Relaxed crystal structures

Ba4AsS2 (Cmcm), relaxed in r2SCAN:
{"group": "Cmcm", "cell": {"a": 4.597, "b": 14.857, "c": 15.197}, "sites": [["Ba", "4a", 0, 0, 0], ["Ba", "4c", 0, 0.454, 0.25], ["Ba", "8f", 0, 0.2732, 0.6255], ["As", "4c", 0, 0.116, 0.25], ["S", "8f", 0, 0.3666, 0.0577]]}

Ba4AsS2 (Cmcm), no spin, relaxed in r2SCAN:
{"group": "Cmcm", "cell": {"a": 4.587, "b": 14.878, "c": 15.055}, "sites": [["Ba", "4a", 0, 0, 0], ["Ba", "4c", 0, 0.458, 0.25], ["Ba", "8f", 0, 0.2748, 0.6233], ["As", "4c", 0, 0.1135, 0.25], ["S", "8f", 0, 0.3655, 0.0606]]}

Tb4CdS2 (Cmcm), relaxed in r2SCAN:
{"group": "Cmcm", "cell": {"a": 3.974, "b": 12.993, "c": 13.638}, "sites": [["Tb", "4a", 0, 0, 0], ["Tb", "4c", 0, 0.4312, 0.25], ["Tb", "8f", 0, 0.2668, 0.6163], ["Cd", "4c", 0, 0.1109, 0.25], ["S", "8f", 0, 0.3656, 0.0588]]}
